Relaxed crystal structures

Cs4Rb3Ni2F11 (I4/mmm), relaxed in r2SCAN:
{"group": "I4/mmm", "cell": {"a": 4.144, "c": 46.014}, "sites": [["Ni", "4e", 0, 0, 0.0439], ["Rb", "2b", 0, 0, 0.5], ["Rb", "4e", 0, 0, 0.4132], ["Cs", "4e", 0, 0, 0.151], ["Cs", "4e", 0, 0, 0.2833], ["F", "2a", 0, 0, 0], ["F", "8g", 0, 0.5, 0.0439], ["F", "4e", 0, 0, 0.0867], ["F", "4e", 0, 0, 0.3501], ["F", "4e", 0, 0, 0.2173]]}

Na4NiOF4 (P4/nmm), relaxed in r2SCAN:
{"group": "P4/nmm", "origin": 2, "cell": {"a": 3.148, "c": 22.702}, "sites": [["Ni", "2c", 0.25, 0.25, 0.0439], ["O", "2c", 0.25, 0.25, 0.957], ["F", "2c", 0.25, 0.25, 0.1408], ["Na", "2c", 0.25, 0.25, 0.8586], ["Na", "2c", 0.25, 0.25, 0.2438], ["F", "2c", 0.25, 0.25, 0.756], ["F", "2c", 0.25, 0.25, 0.3463], ["Na", "2c", 0.25, 0.25, 0.6536], ["Na", "2c", 0.25, 0.25, 0.4488], ["F", "2c", 0.25, 0.25, 0.5512]]}

Cs2NiF4 (I4/mmm), relaxed in r2SCAN:
{"group": "I4/mmm", "cell": {"a": 4.205, "c": 14.608}, "sites": [["Ni", "2a", 0, 0, 0], ["Cs", "4e", 0, 0, 0.352], ["F", "4c", 0, 0.5, 0], ["F", "4e", 0, 0, 0.135]]}

Cs5Rb2Ni2F11 (I4mm), relaxed in r2SCAN:
{"group": "I4mm", "cell": {"a": 4.164, "c": 46.476}, "sites": [["Ni", "2a", 0, 0, 0.0434], ["Ni", "2a", 0, 0, 0.9568], ["Rb", "2a", 0, 0, 0.5002], ["Rb", "2a", 0, 0, 0.4146], ["Cs", "2a", 0, 0, 0.1548], ["Cs", "2a", 0, 0, 0.2861], ["Cs", "2a", 0, 0, 0.59], ["Cs", "2a", 0, 0, 0.7209], ["Cs", "2a", 0, 0, 0.8512], ["F", "2a", 0, 0, 0.0001], ["F", "2a", 0, 0, 0.086], ["F", "2a", 0, 0, 0.2198], ["F", "2a", 0, 0, 0.3517], ["F", "2a", 0, 0, 0.6564], ["F", "2a", 0, 0, 0.7859], ["F", "2a", 0, 0, 0.9145], ["F", "4b", 0, 0.5, 0.0432], ["F", "4b", 0, 0.5, 0.9567]]}

Cs5Rb2Ni2F11 (I4mm), relaxed in r2SCAN+U:
{"group": "I4mm", "cell": {"a": 4.163, "c": 46.519}, "sites": [["Ni", "2a", 0, 0, 0.0435], ["Ni", "2a", 0, 0, 0.957], ["Rb", "2a", 0, 0, 0.5004], ["Rb", "2a", 0, 0, 0.4147], ["Cs", "2a", 0, 0, 0.1551], ["Cs", "2a", 0, 0, 0.2863], ["Cs", "2a", 0, 0, 0.5903], ["Cs", "2a", 0, 0, 0.721], ["Cs", "2a", 0, 0, 0.8513], ["F", "2a", 0, 0, 0.0003], ["F", "2a", 0, 0, 0.0862], ["F", "2a", 0, 0, 0.22], ["F", "2a", 0, 0, 0.3519], ["F", "2a", 0, 0, 0.6567], ["F", "2a", 0, 0, 0.786], ["F", "2a", 0, 0, 0.9146], ["F", "4b", 0, 0.5, 0.0433], ["F", "4b", 0, 0.5, 0.9569]]}

Cs5Rb2Ni2F11 (I4/mmm), relaxed in r2SCAN:
{"group": "I4/mmm", "cell": {"a": 4.178, "c": 46.377}, "sites": [["Ni", "4e", 0, 0, 0.1773], ["Rb", "4e", 0, 0, 0.2806], ["Cs", "2b", 0, 0, 0.5], ["Cs", "4e", 0, 0, 0.0658], ["Cs", "4e", 0, 0, 0.3693], ["F", "2a", 0, 0, 0], ["F", "4e", 0, 0, 0.4357], ["F", "4e", 0, 0, 0.1344], ["F", "4e", 0, 0, 0.2198], ["F", "8g", 0, 0.5, 0.1774]]}
